Relaxed structures from a DFT study of Sc in place of Ga paired with O in place of N at the 180° domain wall on (21-30) in wurtzite GaN

They can include metastable forms and reference structures, such as a clean host or a free molecule. Learned potentials proposed many of the starting structures, and made any amorphous part.

The defect with the wall at one place (Ga107N107OSc, charge +1), relaxed in r2SCAN+rVV10:
216
Lattice="10.3488 0 0 0 8.4054 0 -0.0001 2.9988 28.1843" pbc="T T T"
N 2.775 0.243 0.395
N 7.948 0.245 0.397
Ga 4.75 0.261 0.41
Ga 9.923 0.261 0.415
N 0.188 2.031 0.749
N 5.361 2.032 0.747
Ga 2.163 2.012 0.754
Ga 7.336 2.014 0.755
N 2.77 5.657 1.444
N 7.944 5.659 1.445
Ga 4.749 5.662 1.461
Ga 9.923 5.663 1.463
Ga 2.141 7.443 1.757
Ga 7.315 7.443 1.758
N 0.203 7.451 1.766
N 5.377 7.452 1.764
N 2.786 2.651 2.459
Ga 4.727 2.65 2.457
N 7.96 2.652 2.459
Ga 9.902 2.651 2.458
N 0.2 4.442 2.806
Ga 2.142 4.447 2.799
N 5.374 4.442 2.805
Ga 7.316 4.448 2.8
N 2.781 8.053 3.491
Ga 4.728 8.056 3.502
N 7.956 8.053 3.492
Ga 9.902 8.056 3.503
N 0.195 1.449 3.843
Ga 2.143 1.444 3.844
N 5.369 1.449 3.842
Ga 7.317 1.445 3.845
N 2.782 5.048 4.533
Ga 4.729 5.048 4.539
N 7.956 5.048 4.533
Ga 9.903 5.048 4.539
N 0.195 6.848 4.877
Ga 2.145 6.849 4.875
N 5.369 6.848 4.877
Ga 7.319 6.849 4.876
N 2.782 2.047 5.575
Ga 4.732 2.047 5.576
N 7.956 2.048 5.576
Ga 9.906 2.047 5.576
N 0.195 3.848 5.919
Ga 2.141 3.848 5.912
N 5.369 3.848 5.92
Ga 7.316 3.848 5.913
N 2.782 7.447 6.61
N 7.956 7.448 6.61
Ga 4.729 7.452 6.607
Ga 9.904 7.452 6.606
N 0.194 0.843 6.96
Ga 2.14 0.839 6.95
N 5.368 0.843 6.961
Ga 7.314 0.84 6.951
N 2.786 4.454 7.646
N 7.96 4.454 7.647
Ga 4.729 4.448 7.653
Ga 9.903 4.448 7.651
N 0.198 6.244 7.99
Ga 2.139 6.245 7.994
N 5.372 6.245 7.993
Ga 7.313 6.246 7.994
N 2.789 1.443 8.688
N 7.964 1.445 8.689
Ga 4.727 1.453 8.695
Ga 9.902 1.452 8.694
N 0.183 3.237 9.004
Ga 2.162 3.232 8.989
N 5.356 3.238 9.008
Ga 7.335 3.234 8.991
N 2.773 6.864 9.704
Ga 4.749 6.884 9.696
N 7.946 6.867 9.704
Ga 9.922 6.884 9.692
Ga 2.162 8.634 10.041
Ga 7.335 8.636 10.042
N 0.187 8.651 10.054
N 5.36 8.652 10.058
N 2.226 3.844 10.839
N 7.399 3.846 10.841
Ga 0.251 3.861 10.835
Ga 5.425 3.862 10.839
Ga 2.84 5.613 11.181
N 4.815 5.632 11.188
Ga 8.013 5.615 11.18
N 9.988 5.631 11.179
Ga 0.253 9.264 11.888
N 2.232 9.258 11.889
Ga 5.426 9.264 11.892
N 7.405 9.26 11.891
Ga 2.862 2.638 12.185
N 4.801 2.648 12.211
Ga 8.037 2.639 12.185
N 9.974 2.647 12.204
Ga 0.281 6.253 12.869
N 2.221 6.252 12.9
Ga 5.45 6.252 12.883
N 7.391 6.254 12.901
Ga 2.864 8.048 13.23
Ga 8.038 8.049 13.228
N 9.98 8.04 13.244
N 4.807 8.043 13.252
Ga 0.28 3.25 13.924
N 2.226 3.247 13.937
N 7.401 3.249 13.942
Ga 5.453 3.251 13.933
Ga 2.865 5.045 14.271
N 4.813 5.05 14.285
Ga 8.043 5.048 14.262
N 9.988 5.053 14.262
Ga 0.285 8.642 14.961
N 2.229 8.645 14.98
Ga 5.452 8.648 14.971
N 7.401 8.645 14.981
Ga 2.865 2.042 15.307
N 4.816 2.044 15.323
Ga 8.043 2.036 15.301
N 9.989 2.031 15.307
N 2.235 5.645 16.02
Ga 0.285 5.653 15.973
Ga 5.452 5.659 15.997
N 7.397 5.66 16.019
N 9.999 7.449 16.368
Ga 2.865 7.451 16.359
N 4.815 7.45 16.369
Ga 8.054 7.455 16.351
Ga 0.288 2.631 17.021
Ga 5.451 2.628 17.048
N 2.238 2.648 17.056
N 7.398 2.633 17.065
Ga 8.047 4.412 17.3
N 9.952 4.421 17.315
Ga 2.9 4.442 17.384
N 4.863 4.445 17.4
N 2.238 8.047 18.106
N 7.402 8.045 18.091
Ga 0.289 8.076 18.089
Ga 5.454 8.056 18.086
Ga 2.866 9.854 18.447
N 4.817 9.851 18.45
Ga 8.058 9.851 18.442
N 10.002 9.872 18.444
Sc 0.294 5.044 19.142
N 2.355 5.044 19.142
Ga 5.372 5.044 19.143
O 7.427 5.043 19.143
Ga 2.901 6.866 19.497
N 4.864 6.856 19.494
Ga 8.048 6.946 19.512
N 9.955 6.941 19.51
Ga 0.286 10.419 20.205
N 2.237 10.449 20.188
Ga 5.454 10.428 20.186
N 7.402 10.434 20.175
N 4.863 3.838 20.539
Ga 2.9 3.833 20.551
Ga 8.047 3.775 20.616
N 9.953 3.785 20.606
N 2.238 7.445 21.224
N 7.399 7.437 21.237
Ga 5.452 7.449 21.251
Ga 0.288 7.46 21.258
Ga 2.869 9.249 21.588
N 4.818 9.248 21.578
Ga 8.049 9.244 21.596
N 9.993 9.245 21.599
Ga 0.285 4.431 22.313
N 2.236 4.439 22.265
Ga 5.452 4.447 22.294
N 7.398 4.452 22.273
Ga 2.865 6.244 22.627
N 4.814 6.244 22.617
Ga 8.053 6.246 22.636
N 9.998 6.239 22.62
N 2.23 9.847 23.313
Ga 5.451 9.848 23.325
N 7.403 9.849 23.31
Ga 0.281 9.85 23.339
Ga 2.869 3.241 23.668
N 4.816 3.244 23.658
Ga 8.046 3.241 23.677
N 9.99 3.242 23.683
N 2.228 6.842 24.348
N 7.402 6.843 24.348
Ga 0.281 6.848 24.367
Ga 5.452 6.848 24.361
Ga 2.869 8.641 24.704
N 4.815 8.646 24.698
Ga 8.043 8.642 24.706
N 9.988 8.643 24.704
Ga 0.28 3.846 25.423
Ga 5.45 3.845 25.408
N 2.222 3.85 25.387
N 7.393 3.852 25.387
N 4.808 5.642 25.733
N 9.982 5.642 25.738
Ga 2.867 5.643 25.75
Ga 8.041 5.644 25.752
N 2.216 9.245 26.427
N 7.389 9.247 26.427
Ga 5.451 9.255 26.449
Ga 0.277 9.255 26.454
Ga 2.843 11.034 26.746
N 4.822 11.04 26.748
Ga 8.016 11.036 26.748
N 9.995 11.038 26.756
N 2.229 6.261 27.446
N 7.402 6.263 27.446
Ga 0.253 6.281 27.456
Ga 5.427 6.28 27.453
Ga 2.84 8.032 27.797
N 4.815 8.049 27.796
Ga 8.014 8.033 27.798
N 9.989 8.049 27.799

The defect with the wall at one place (Ga107N107OSc, charge +1), relaxed in r2SCAN+rVV10:
216
Lattice="10.3488 0 0 0 8.4054 0 -0.0001 2.9988 28.1843" pbc="T T T"
N 2.788 0.244 0.39
N 7.963 0.244 0.392
Ga 4.762 0.26 0.39
Ga 9.938 0.26 0.385
N 0.199 2.03 0.729
Ga 2.175 2.014 0.73
N 5.374 2.03 0.741
Ga 7.348 2.012 0.733
N 2.782 5.657 1.44
Ga 4.761 5.662 1.443
N 7.957 5.657 1.442
Ga 9.938 5.662 1.438
Ga 2.152 7.442 1.736
Ga 7.325 7.442 1.736
N 0.214 7.451 1.753
N 5.387 7.452 1.762
N 2.796 2.651 2.449
Ga 4.736 2.651 2.436
Ga 9.911 2.652 2.419
N 7.969 2.652 2.455
N 0.208 4.438 2.794
Ga 2.152 4.446 2.78
N 5.382 4.442 2.804
Ga 7.323 4.448 2.78
N 2.787 8.052 3.488
Ga 4.733 8.055 3.485
N 7.963 8.052 3.492
Ga 9.912 8.054 3.474
Ga 2.148 1.445 3.819
N 5.377 1.449 3.84
Ga 7.322 1.444 3.817
N 0.199 1.451 3.811
N 2.786 5.044 4.529
Ga 4.731 5.047 4.523
N 7.961 5.043 4.535
Ga 9.91 5.039 4.512
N 0.198 6.835 4.854
Ga 2.149 6.845 4.857
N 5.375 6.849 4.877
Ga 7.321 6.842 4.854
Ga 9.92 2.05 5.525
N 7.961 2.047 5.584
N 2.784 2.052 5.561
Ga 4.722 2.056 5.551
N 0.192 3.849 5.917
N 5.371 3.847 5.92
Ga 2.144 3.85 5.907
Ga 7.313 3.851 5.905
N 2.783 7.44 6.605
Ga 4.722 7.433 6.601
Ga 9.919 7.436 6.571
N 7.959 7.453 6.619
N 0.218 0.821 6.867
Ga 2.16 0.838 6.925
Ga 7.255 0.813 6.86
N 5.346 0.845 6.961
N 2.78 4.452 7.646
Ga 4.718 4.451 7.638
Ga 9.918 4.475 7.64
N 7.958 4.433 7.654
N 5.371 6.245 8
Ga 7.313 6.249 7.993
N 0.189 6.272 7.994
Ga 2.141 6.252 7.995
N 2.745 1.443 8.692
Ga 4.701 1.442 8.693
O 7.832 1.443 8.693
Sc 9.915 1.442 8.691
N 5.345 3.242 9.041
Ga 2.158 3.272 9.048
N 0.215 3.337 9.059
Ga 7.254 3.337 9.059
N 2.78 6.835 9.734
Ga 4.72 6.83 9.734
N 7.958 6.851 9.726
Ga 9.919 6.819 9.754
Ga 2.158 8.631 10.106
N 5.346 8.648 10.078
N 0.216 8.591 10.153
Ga 7.255 8.584 10.157
N 2.783 3.846 10.785
Ga 4.721 3.847 10.796
N 7.958 3.831 10.767
Ga 9.918 3.859 10.805
N 0.193 5.645 11.149
Ga 2.143 5.646 11.138
N 5.374 5.646 11.121
Ga 7.319 5.644 11.14
N 2.783 9.248 11.825
Ga 4.722 9.252 11.837
N 7.96 9.252 11.801
Ga 9.919 9.234 11.86
N 0.193 2.638 12.169
Ga 2.144 2.643 12.177
N 5.371 2.644 12.163
Ga 7.314 2.645 12.18
N 2.786 6.248 12.86
Ga 4.734 6.247 12.871
N 7.961 6.246 12.856
Ga 9.913 6.25 12.887
N 0.198 8.046 13.233
Ga 2.146 8.046 13.219
N 5.375 8.05 13.2
Ga 7.319 8.045 13.219
N 2.786 3.242 13.898
Ga 4.732 3.248 13.909
N 7.962 3.242 13.893
Ga 9.911 3.246 13.914
N 5.374 5.045 14.243
N 0.2 5.042 14.253
Ga 2.147 5.041 14.252
Ga 7.319 5.04 14.252
N 2.795 8.654 14.936
N 7.968 8.656 14.93
Ga 4.736 8.65 14.953
Ga 9.912 8.651 14.971
N 0.206 2.041 15.286
Ga 2.148 2.041 15.299
N 5.38 2.041 15.279
Ga 7.321 2.043 15.297
N 2.799 5.645 15.976
N 7.973 5.645 15.972
Ga 4.737 5.655 15.996
Ga 9.913 5.654 16.002
N 0.192 7.437 16.305
Ga 2.173 7.435 16.296
N 5.368 7.439 16.293
Ga 7.346 7.434 16.292
N 2.786 2.661 16.995
Ga 4.761 2.679 17
N 7.96 2.661 16.992
Ga 9.936 2.68 17.004
N 0.199 4.448 17.348
Ga 2.174 4.431 17.346
N 5.374 4.448 17.343
Ga 7.348 4.431 17.344
N 2.24 8.048 18.13
N 7.414 8.047 18.126
Ga 0.265 8.064 18.148
Ga 5.438 8.064 18.141
Ga 2.852 9.817 18.487
N 4.828 9.835 18.478
Ga 8.025 9.816 18.486
N 10.001 9.834 18.481
Ga 0.265 5.061 19.196
N 2.244 5.056 19.178
Ga 5.439 5.06 19.193
N 7.419 5.055 19.176
Ga 2.873 6.841 19.49
N 4.812 6.85 19.496
Ga 8.047 6.841 19.489
N 9.985 6.849 19.5
Ga 0.286 10.454 20.191
N 2.228 10.455 20.192
Ga 5.461 10.453 20.189
N 7.402 10.454 20.191
Ga 2.872 3.846 20.532
N 4.815 3.84 20.538
Ga 8.046 3.845 20.532
N 9.988 3.84 20.539
Ga 0.286 7.454 21.236
N 2.233 7.451 21.225
Ga 5.46 7.454 21.234
N 7.407 7.45 21.224
Ga 2.871 9.248 21.578
Ga 8.045 9.247 21.577
N 4.819 9.252 21.575
N 9.993 9.252 21.576
Ga 0.285 4.446 22.273
N 2.232 4.445 22.266
Ga 5.459 4.445 22.272
N 7.406 4.445 22.266
Ga 2.869 6.247 22.609
N 4.819 6.246 22.61
Ga 8.043 6.247 22.608
N 9.993 6.246 22.61
Ga 5.456 9.85 23.31
Ga 0.282 9.85 23.31
N 2.232 9.851 23.309
N 7.406 9.85 23.309
Ga 2.872 3.246 23.646
Ga 8.046 3.246 23.646
N 4.819 3.246 23.653
N 9.993 3.246 23.652
Ga 0.284 6.849 24.339
N 2.232 6.845 24.343
Ga 5.458 6.849 24.341
N 7.406 6.845 24.344
Ga 2.873 8.643 24.684
N 4.82 8.646 24.695
Ga 8.048 8.643 24.684
N 9.994 8.646 24.694
Ga 0.285 3.846 25.385
Ga 5.459 3.846 25.387
N 2.228 3.851 25.381
N 7.402 3.851 25.381
Ga 2.875 5.644 25.727
N 4.816 5.642 25.727
Ga 8.048 5.643 25.728
N 9.99 5.642 25.724
N 2.224 9.247 26.422
N 7.399 9.246 26.423
Ga 0.286 9.256 26.428
Ga 5.46 9.255 26.43
Ga 2.853 11.036 26.724
N 4.832 11.041 26.742
Ga 8.026 11.036 26.724
N 10.005 11.04 26.738
Ga 0.266 6.282 27.425
N 2.242 6.264 27.437
Ga 5.439 6.28 27.432
N 7.415 6.261 27.441
Ga 2.853 8.033 27.776
N 4.828 8.049 27.793
Ga 8.026 8.032 27.777
N 10 8.049 27.789

The defect with the wall at one place (Ga107N107OSc, charge +1), relaxed in r2SCAN+rVV10:
216
Lattice="10.3488 0 0 0 8.4054 0 -0.0001 2.9988 28.1843" pbc="T T T"
N 2.781 0.244 0.39
N 7.955 0.244 0.39
Ga 4.756 0.26 0.396
Ga 9.93 0.26 0.396
N 0.193 2.03 0.74
Ga 2.169 2.012 0.741
N 5.367 2.03 0.741
Ga 7.343 2.013 0.742
N 2.777 5.658 1.438
Ga 4.756 5.662 1.447
N 7.951 5.658 1.439
Ga 9.93 5.662 1.446
Ga 2.147 7.442 1.742
Ga 7.321 7.443 1.743
N 0.209 7.451 1.756
N 5.383 7.451 1.758
Ga 4.733 2.649 2.443
Ga 9.908 2.649 2.442
N 2.792 2.651 2.452
N 7.966 2.651 2.454
N 0.206 4.441 2.796
Ga 2.148 4.447 2.784
N 5.38 4.441 2.799
Ga 7.322 4.447 2.785
N 2.787 8.052 3.485
Ga 4.734 8.055 3.487
N 7.962 8.052 3.486
Ga 9.908 8.055 3.485
N 0.201 1.447 3.834
Ga 2.148 1.443 3.829
N 5.375 1.447 3.836
Ga 7.323 1.443 3.831
N 2.788 5.047 4.525
Ga 4.734 5.047 4.524
N 7.962 5.048 4.527
Ga 9.909 5.048 4.52
N 0.201 6.847 4.868
Ga 2.15 6.848 4.861
N 5.375 6.847 4.871
Ga 7.324 6.849 4.862
N 2.788 2.046 5.568
Ga 4.737 2.045 5.562
N 7.962 2.047 5.571
Ga 9.912 2.045 5.559
N 0.201 3.846 5.903
Ga 2.147 3.846 5.895
N 5.375 3.847 5.911
Ga 7.321 3.847 5.896
N 2.787 7.446 6.603
N 7.962 7.447 6.606
Ga 4.735 7.451 6.594
Ga 9.91 7.45 6.591
Ga 2.145 0.838 6.935
Ga 7.322 0.839 6.939
N 0.198 0.842 6.952
N 5.375 0.842 6.956
Ga 4.733 4.449 7.635
Ga 9.909 4.447 7.625
N 2.794 4.453 7.636
N 7.966 4.453 7.641
N 0.203 6.239 7.98
Ga 2.144 6.243 7.979
N 5.378 6.243 7.988
Ga 7.318 6.245 7.982
N 2.797 1.441 8.68
Ga 4.732 1.45 8.681
N 7.969 1.445 8.693
Ga 9.91 1.451 8.68
N 0.195 3.238 8.978
Ga 2.174 3.231 8.972
N 5.358 3.238 9
Ga 7.332 3.234 8.97
N 2.775 6.857 9.699
Ga 4.747 6.877 9.685
N 7.953 6.861 9.702
Ga 9.931 6.877 9.677
N 0.2 8.639 10.034
Ga 2.174 8.63 10.027
Ga 7.33 8.626 10.028
N 5.361 8.647 10.053
N 2.235 3.839 10.834
Ga 0.257 3.869 10.794
Ga 5.42 3.872 10.822
N 7.388 3.861 10.839
Ga 2.837 5.615 11.182
N 4.813 5.634 11.19
Ga 8.027 5.621 11.179
N 10 5.634 11.187
Ga 0.261 9.245 11.86
Ga 5.418 9.243 11.889
N 7.392 9.243 11.899
N 2.243 9.258 11.882
Ga 8.043 2.599 12.075
N 9.937 2.619 12.103
Ga 2.892 2.633 12.173
N 4.843 2.645 12.201
N 2.225 6.249 12.908
N 7.39 6.249 12.895
Ga 0.283 6.276 12.885
Ga 5.449 6.257 12.882
Ga 8.051 8.049 13.241
Ga 2.858 8.052 13.244
N 9.989 8.065 13.249
N 4.803 8.041 13.257
Sc 0.286 3.244 13.937
N 2.345 3.243 13.94
Ga 5.37 3.246 13.946
O 7.42 3.244 13.944
Ga 2.893 5.061 14.297
N 4.856 5.056 14.294
Ga 8.041 5.14 14.313
N 9.948 5.14 14.31
Ga 0.283 8.618 15.009
N 2.231 8.645 14.989
Ga 5.45 8.626 14.991
N 7.397 8.631 14.978
Ga 2.891 2.032 15.348
N 4.857 2.036 15.337
Ga 8.04 1.975 15.413
N 9.948 1.985 15.403
N 2.233 5.643 16.024
N 7.393 5.636 16.037
Ga 5.447 5.647 16.051
Ga 0.283 5.657 16.057
Ga 2.864 7.447 16.388
N 4.813 7.446 16.379
Ga 8.044 7.443 16.397
N 9.988 7.443 16.399
Ga 0.281 2.63 17.112
N 2.232 2.637 17.066
Ga 5.448 2.646 17.093
N 7.394 2.65 17.073
Ga 2.861 4.442 17.427
N 4.81 4.443 17.418
Ga 8.049 4.444 17.436
N 9.995 4.438 17.419
Ga 0.28 8.049 18.136
N 2.227 8.046 18.112
Ga 5.449 8.046 18.123
N 7.4 8.047 18.109
Ga 2.864 9.845 18.472
N 4.813 9.847 18.459
Ga 8.041 9.844 18.481
N 9.987 9.845 18.483
N 2.226 5.044 19.148
N 7.4 5.045 19.148
Ga 0.279 5.045 19.167
Ga 5.45 5.045 19.162
Ga 2.864 6.844 19.508
N 4.813 6.845 19.496
Ga 8.039 6.845 19.51
N 9.986 6.843 19.502
Ga 0.278 10.449 20.218
N 2.226 10.448 20.193
Ga 5.448 10.448 20.204
N 7.397 10.45 20.192
Ga 2.864 3.844 20.545
N 4.812 3.844 20.535
Ga 8.039 3.845 20.547
N 9.986 3.844 20.539
Ga 0.276 7.446 21.244
N 2.225 7.446 21.229
Ga 5.45 7.447 21.239
N 7.399 7.447 21.229
Ga 2.864 9.246 21.587
N 4.812 9.246 21.577
Ga 8.037 9.246 21.588
N 9.985 9.245 21.585
Ga 0.276 4.445 22.28
N 2.224 4.445 22.267
Ga 5.45 4.444 22.277
N 7.398 4.446 22.267
Ga 2.863 6.245 22.622
N 4.812 6.244 22.614
Ga 8.038 6.245 22.623
N 9.985 6.244 22.617
Ga 0.275 9.848 23.323
N 2.224 9.848 23.311
Ga 5.449 9.848 23.319
N 7.398 9.849 23.311
Ga 2.865 3.244 23.655
N 4.812 3.244 23.652
Ga 8.04 3.244 23.656
N 9.986 3.244 23.654
N 2.224 6.844 24.347
N 7.399 6.844 24.347
Ga 0.277 6.848 24.353
Ga 5.451 6.848 24.351
Ga 2.866 8.641 24.694
N 4.812 8.644 24.695
Ga 8.04 8.642 24.695
N 9.986 8.644 24.698
Ga 0.277 3.845 25.395
Ga 5.452 3.845 25.394
N 2.22 3.85 25.381
N 7.394 3.85 25.381
Ga 2.867 5.642 25.738
N 4.808 5.64 25.729
Ga 8.041 5.642 25.738
N 9.982 5.64 25.73
N 2.217 9.246 26.424
N 7.391 9.246 26.424
Ga 0.278 9.255 26.439
Ga 5.453 9.255 26.437
Ga 2.844 11.035 26.732
N 4.824 11.04 26.741
Ga 8.018 11.036 26.733
N 9.998 11.04 26.742
Ga 0.257 6.279 27.44
N 2.233 6.262 27.441
Ga 5.431 6.279 27.44
N 7.407 6.262 27.441
Ga 2.845 8.032 27.784
N 4.819 8.047 27.791
Ga 8.018 8.032 27.784
N 9.993 8.047 27.791

The defect with the wall at one place (Ga107N107OSc, charge +1), relaxed in r2SCAN+rVV10:
216
Lattice="10.3488 0 0 0 8.4054 0 -0.0001 2.9988 28.1843" pbc="T T T"
N 2.78 0.244 0.39
N 7.954 0.244 0.39
Ga 4.755 0.26 0.396
Ga 9.929 0.26 0.396
N 0.192 2.03 0.74
Ga 2.167 2.012 0.74
N 5.366 2.03 0.74
Ga 7.342 2.013 0.741
N 2.776 5.657 1.439
Ga 4.755 5.662 1.447
N 7.95 5.658 1.439
Ga 9.929 5.662 1.447
Ga 2.146 7.442 1.743
Ga 7.32 7.442 1.743
N 0.208 7.45 1.757
N 5.382 7.451 1.757
Ga 4.732 2.65 2.442
Ga 9.906 2.65 2.441
N 2.791 2.651 2.451
N 7.965 2.652 2.452
N 0.205 4.441 2.797
Ga 2.147 4.447 2.786
N 5.379 4.441 2.799
Ga 7.321 4.447 2.785
N 2.786 8.051 3.486
Ga 4.732 8.055 3.487
N 7.961 8.052 3.486
Ga 9.907 8.055 3.486
N 0.199 1.447 3.831
Ga 2.147 1.443 3.827
N 5.374 1.447 3.833
Ga 7.321 1.444 3.828
N 2.787 5.047 4.527
Ga 4.733 5.048 4.523
N 7.961 5.048 4.527
Ga 9.908 5.048 4.521
N 0.2 6.848 4.87
Ga 2.149 6.848 4.862
N 5.374 6.849 4.872
Ga 7.323 6.85 4.862
N 2.787 2.046 5.564
Ga 4.735 2.045 5.557
N 7.961 2.048 5.566
Ga 9.91 2.044 5.555
N 0.2 3.844 5.904
Ga 2.148 3.845 5.901
N 5.374 3.846 5.91
Ga 7.321 3.848 5.899
N 2.786 7.448 6.606
Ga 4.736 7.45 6.598
Ga 9.911 7.449 6.597
N 7.961 7.451 6.606
N 0.198 0.845 6.947
Ga 2.145 0.844 6.934
Ga 7.321 0.845 6.936
N 5.375 0.846 6.95
N 2.785 4.443 7.643
N 7.962 4.447 7.641
Ga 9.91 4.448 7.62
Ga 4.731 4.451 7.627
N 0.197 6.242 7.988
Ga 2.143 6.24 7.973
N 5.373 6.247 7.992
Ga 7.318 6.244 7.971
N 2.791 1.45 8.676
Ga 4.731 1.446 8.673
Ga 9.912 1.442 8.675
N 7.966 1.453 8.685
N 0.204 3.242 9.011
Ga 2.148 3.242 9.022
N 5.375 3.243 9.019
Ga 7.31 3.245 9.006
N 2.792 6.838 9.722
N 7.97 6.849 9.721
Ga 9.911 6.848 9.717
Ga 4.726 6.856 9.716
N 0.197 8.628 10.025
Ga 2.174 8.63 10.014
N 5.356 8.642 10.04
Ga 7.332 8.633 10.011
N 2.791 3.855 10.741
Ga 4.765 3.891 10.715
N 7.927 3.877 10.734
Ga 9.913 3.889 10.691
N 0.191 5.645 11.096
Ga 2.172 5.626 11.079
Ga 7.327 5.648 11.067
N 5.359 5.66 11.092
Ga 0.262 9.246 11.847
N 2.242 9.249 11.871
Ga 5.42 9.245 11.873
N 7.389 9.229 11.888
Ga 8.011 2.577 12.131
N 9.948 2.597 12.138
Ga 2.885 2.604 12.21
N 4.883 2.638 12.214
N 2.242 6.25 12.931
Ga 0.262 6.285 12.927
Ga 5.422 6.269 12.925
N 7.401 6.253 12.921
Ga 2.859 8.043 13.237
Ga 8.053 8.039 13.233
N 9.988 8.071 13.247
N 4.799 8.053 13.253
Sc 0.289 3.244 13.935
N 2.345 3.242 13.943
Ga 5.376 3.245 13.941
O 7.42 3.245 13.944
N 4.851 5.048 14.299
Ga 2.894 5.061 14.292
Ga 8.042 5.141 14.31
N 9.944 5.135 14.316
Ga 0.285 8.622 15.009
N 2.233 8.647 14.986
Ga 5.453 8.633 14.99
N 7.399 8.633 14.974
N 4.859 2.04 15.339
Ga 2.895 2.029 15.353
Ga 8.048 1.968 15.422
N 9.952 1.985 15.407
N 2.235 5.64 16.024
N 7.394 5.633 16.038
Ga 5.449 5.647 16.055
Ga 0.287 5.657 16.062
Ga 2.864 7.446 16.384
N 4.815 7.447 16.375
Ga 8.044 7.441 16.393
N 9.99 7.443 16.397
Ga 0.284 2.63 17.114
N 2.234 2.637 17.068
Ga 5.45 2.646 17.095
N 7.396 2.65 17.075
Ga 2.863 4.443 17.428
N 4.812 4.443 17.419
Ga 8.05 4.444 17.437
N 9.996 4.438 17.421
Ga 0.281 8.049 18.135
N 2.228 8.045 18.11
Ga 5.45 8.047 18.122
N 7.401 8.047 18.107
Ga 2.865 9.844 18.473
N 4.814 9.846 18.459
Ga 8.042 9.843 18.483
N 9.988 9.844 18.484
N 2.227 5.044 19.15
N 7.401 5.045 19.149
Ga 0.28 5.045 19.169
Ga 5.451 5.045 19.164
Ga 2.865 6.845 19.507
N 4.814 6.846 19.495
Ga 8.04 6.845 19.51
N 9.987 6.843 19.502
Ga 0.279 10.449 20.219
N 2.227 10.448 20.193
Ga 5.449 10.448 20.205
N 7.398 10.45 20.193
Ga 2.865 3.844 20.546
N 4.813 3.844 20.536
Ga 8.039 3.845 20.548
N 9.986 3.844 20.54
Ga 0.276 7.446 21.244
N 2.225 7.446 21.229
Ga 5.45 7.447 21.239
N 7.399 7.447 21.229
Ga 2.864 9.246 21.587
N 4.812 9.246 21.578
Ga 8.037 9.246 21.589
N 9.985 9.245 21.585
Ga 0.276 4.445 22.281
N 2.224 4.445 22.268
Ga 5.45 4.444 22.277
N 7.398 4.446 22.268
Ga 2.863 6.245 22.622
N 4.811 6.244 22.614
Ga 8.037 6.245 22.623
N 9.985 6.244 22.617
Ga 0.274 9.847 23.324
N 2.224 9.848 23.311
Ga 5.448 9.848 23.32
N 7.397 9.849 23.311
Ga 2.865 3.243 23.656
N 4.811 3.244 23.653
Ga 8.039 3.244 23.656
N 9.986 3.244 23.655
N 2.224 6.844 24.346
N 7.398 6.844 24.346
Ga 0.276 6.848 24.353
Ga 5.45 6.848 24.351
Ga 2.865 8.641 24.695
N 4.811 8.644 24.696
Ga 8.04 8.642 24.695
N 9.986 8.644 24.699
Ga 0.276 3.845 25.395
N 2.219 3.85 25.381
Ga 5.451 3.845 25.394
N 7.393 3.85 25.381
Ga 2.866 5.642 25.738
N 4.807 5.64 25.728
Ga 8.04 5.642 25.738
N 9.981 5.64 25.729
N 2.216 9.246 26.424
N 7.39 9.246 26.424
Ga 0.277 9.255 26.439
Ga 5.452 9.255 26.438
Ga 2.843 11.035 26.733
N 4.822 11.039 26.741
Ga 8.018 11.036 26.733
N 9.997 11.039 26.742
Ga 0.256 6.279 27.44
N 2.231 6.262 27.44
Ga 5.43 6.279 27.439
N 7.406 6.262 27.44
Ga 2.843 8.031 27.784
N 4.818 8.047 27.791
Ga 8.017 8.032 27.784
N 9.992 8.047 27.791
